Relaxed structures: P6/mmm LaZn5(10-10) on Pmmn Cu3Sn(001)

1 cell of LaZn5(10-10) on 1 of Cu3Sn(001), with [0001] along [100]; the film is strained by +2.4% and +0.9% in the plane and −1.4% along its normal. The learned potential PET-MAD placed the film on the substrate, for up to three pairs of terminations. DFT then relaxed up to 6 Å on each side of the interface, with the rest of the substrate held and the rest of the film rigid, and the same atoms of each slab alone.

The interface (18 Cu, 3 La, 6 Sn and 15 Zn atoms), relaxed in r2SCAN+rVV10:
42
Lattice="4.282 0 0 0 5.4595 0 0 0 40.32" pbc="T T F"
Sn 2.14 0.001 7
Cu 2.141 2.728 7.404
Cu 0.002 1.388 7.924
Cu 0 4.071 7.926
Cu 2.141 1.312 9.448
Cu 2.141 4.147 9.447
Cu 4.281 0.001 10.069
Sn 0.002 2.73 10.302
Sn 2.141 0 11.806
Cu 2.141 2.73 11.992
Cu 0 1.378 12.684
Cu 0 4.081 12.684
Cu 2.141 1.351 14.17
Cu 2.141 4.108 14.17
Cu 0 5.458 14.844
Sn 0 2.738 15.039
Sn 2.142 0.033 16.553
Cu 2.142 2.718 16.667
Cu 0.001 4.142 17.442
Cu 0.001 1.448 17.458
Cu 2.142 4.011 18.768
Cu 2.142 1.346 18.944
Cu 0.002 0.145 19.693
Sn 0.001 2.86 19.858
Zn 2.143 5.016 20.887
La 2.142 2.119 22.247
Zn 0.002 4.862 22.278
Zn 2.143 4.847 23.759
Zn 0.002 3.51 24.512
Zn 0.002 0.822 24.578
Zn 2.143 2.233 25.349
Zn 0.002 2.232 26.862
La 2.143 4.962 26.863
Zn 2.143 2.232 28.384
Zn 0.001 0.883 29.133
Zn 0 3.584 29.127
Zn 2.141 4.959 29.914
Zn 4.281 4.96 31.332
La 2.143 2.229 31.509
Zn 2.137 4.957 33.126
Zn 4.279 0.939 33.461
Zn 4.279 3.521 33.463

The slab of Pmmn Cu3Sn(001) alone (18 Cu and 6 Sn atoms), relaxed in r2SCAN+rVV10:
24
Lattice="4.282 0 0 0 5.4595 0 0 0 25.92" pbc="T T F"
Sn 2.14 0.001 6.552
Cu 2.141 2.728 6.955
Cu 0.002 1.388 7.475
Cu 0 4.071 7.478
Cu 2.141 1.312 8.999
Cu 2.141 4.147 8.998
Cu 4.281 0.001 9.62
Sn 0.002 2.73 9.854
Sn 2.141 0 11.357
Cu 2.141 2.73 11.543
Cu 0 1.378 12.236
Cu 0 4.081 12.236
Cu 2.141 1.351 13.721
Cu 2.141 4.108 13.721
Cu 0 0 14.419
Sn 0 2.73 14.579
Sn 2.141 0.001 16.126
Cu 2.141 2.73 16.277
Cu 0 1.434 16.983
Cu 0 4.027 16.983
Cu 2.141 1.376 18.448
Cu 2.141 4.085 18.448
Cu 4.282 0.001 18.983
Sn 0 2.73 19.468

The strained slab of P6/mmm LaZn5(10-10) alone (3 La and 15 Zn atoms), relaxed in r2SCAN+rVV10:
18
Lattice="4.282 0 0 0 5.4595 0 0 0 25.6" pbc="T T F"
Zn 2.146 4.979 6.453
Zn 0.004 4.98 7.834
La 2.145 2.25 7.893
Zn 2.145 4.98 9.384
Zn 0.004 0.923 10.087
Zn 0.004 3.578 10.087
Zn 2.145 2.251 10.952
Zn 0.005 2.251 12.464
La 2.145 4.981 12.466
Zn 2.146 2.251 13.986
Zn 0.003 0.902 14.735
Zn 0.003 3.603 14.729
Zn 2.143 4.978 15.516
Zn 0.002 4.979 16.934
La 2.146 2.248 17.111
Zn 2.139 4.976 18.728
Zn 4.281 0.958 19.063
Zn 0 3.54 19.065

The interface (18 Cu, 3 La, 6 Sn and 15 Zn atoms), relaxed in r2SCAN+rVV10:
42
Lattice="4.282 0 0 0 5.4595 0 0 0 40.32" pbc="T T F"
Sn 2.14 0.001 7.008
Cu 2.141 2.728 7.411
Cu 0.002 1.388 7.932
Cu 0 4.071 7.934
Cu 2.141 1.312 9.455
Cu 2.141 4.147 9.455
Cu 4.281 0.001 10.076
Sn 0.002 2.73 10.31
Sn 2.141 0 11.814
Cu 2.141 2.73 11.999
Cu 0 1.378 12.692
Cu 0 4.081 12.692
Cu 2.141 1.351 14.178
Cu 2.141 4.108 14.178
Cu 4.281 -0.001 14.83
Sn 0 2.729 15.08
Sn 2.14 5.455 16.538
Cu 2.14 2.725 16.799
Cu 4.28 1.355 17.457
Cu 4.28 4.095 17.459
Cu 2.139 1.298 18.924
Cu 2.139 4.15 18.924
Cu 4.279 5.453 19.708
Sn 4.28 2.723 19.797
Zn 2.138 5.454 21.128
Zn 4.278 1.265 22.161
Zn 4.278 4.179 22.161
Zn 2.137 2.722 22.619
Zn 4.278 2.721 24.322
La 2.137 5.451 24.33
Zn 2.137 2.721 25.844
Zn 4.279 1.36 26.642
Zn 4.278 4.084 26.638
Zn 2.138 5.451 27.427
La 2.139 2.722 28.913
Zn 4.275 5.449 28.895
Zn 2.135 5.45 30.383
Zn 4.276 1.314 31.19
Zn 4.275 4.132 31.194
Zn 2.134 2.722 31.981
Zn 4.275 2.719 33.37
La 2.136 5.452 33.442

The strained slab of P6/mmm LaZn5(10-10) alone (3 La and 15 Zn atoms), relaxed in r2SCAN+rVV10:
18
Lattice="4.282 0 0 0 5.4595 0 0 0 25.6" pbc="T T F"
Zn 2.136 5.45 6.715
Zn 2.136 2.721 7.235
Zn 4.277 1.359 7.418
Zn 4.277 4.08 7.418
Zn 4.278 2.719 9.672
La 2.137 5.449 9.688
Zn 2.137 2.719 11.196
Zn 4.279 1.359 11.996
Zn 4.278 4.083 11.992
Zn 2.138 5.45 12.782
Zn 4.276 5.447 14.25
La 2.139 2.72 14.268
Zn 2.135 5.449 15.738
Zn 4.276 1.312 16.545
Zn 4.276 4.131 16.549
Zn 2.134 2.721 17.336
Zn 4.275 2.717 18.724
La 2.136 5.45 18.797

The interface (18 Cu, 3 La, 6 Sn and 15 Zn atoms), relaxed in r2SCAN+rVV10:
42
Lattice="4.282 0 0 0 5.4595 0 0 0 40.32" pbc="T T F"
Sn 2.14 0.001 6.715
Cu 2.141 2.728 7.119
Cu 0.002 1.388 7.639
Cu 0 4.071 7.641
Cu 2.141 1.312 9.162
Cu 2.141 4.147 9.162
Cu 4.281 0.001 9.783
Sn 0.002 2.73 10.017
Sn 2.141 0 11.521
Cu 2.141 2.73 11.706
Cu 0 1.378 12.399
Cu 0 4.081 12.399
Cu 2.141 1.351 13.885
Cu 2.141 4.108 13.885
Cu 0 5.458 14.555
Sn 0 2.73 14.757
Sn 2.142 0.018 16.273
Cu 2.142 2.72 16.434
Cu 0.001 4.104 17.103
Cu 0.001 1.406 17.178
Cu 2.143 4.128 18.551
Cu 2.143 1.306 18.711
Cu 0.002 0.009 19.348
Sn 0.002 2.773 19.472
La 2.143 4.209 21.583
Zn 0.003 1.258 21.651
Zn 2.144 1.463 23.164
Zn 0.003 0.026 23.935
Zn 0.003 2.777 23.914
Zn 2.144 4.104 24.698
Zn 0.004 4.113 26.25
La 2.144 1.37 26.253
Zn 2.145 4.104 27.776
Zn 0.003 0.007 28.564
Zn 0.004 2.743 28.568
Zn 2.144 1.371 29.314
Zn 0.003 1.371 30.839
La 2.146 4.102 30.814
Zn 2.139 1.369 32.647
Zn 4.28 2.81 32.974
Zn 4.279 5.389 32.978
Zn 2.135 4.097 33.756

The strained slab of P6/mmm LaZn5(10-10) alone (3 La and 15 Zn atoms), relaxed in r2SCAN+rVV10:
18
Lattice="4.282 0 0 0 5.4595 0 0 0 25.6" pbc="T T F"
Zn 0.006 1.374 6.78
La 2.148 4.098 6.782
Zn 2.147 1.368 8.169
Zn 0.007 2.78 8.975
Zn 0.007 5.425 8.975
Zn 2.148 4.106 9.837
La 2.148 1.377 11.262
Zn 0.007 4.104 11.307
Zn 2.149 4.106 12.82
Zn 0.007 0.009 13.607
Zn 0.008 2.745 13.611
Zn 2.148 1.373 14.357
Zn 0.006 1.373 15.883
La 2.149 4.104 15.857
Zn 2.143 1.371 17.69
Zn 0.001 2.812 18.017
Zn 0 5.392 18.021
Zn 2.139 4.099 18.799
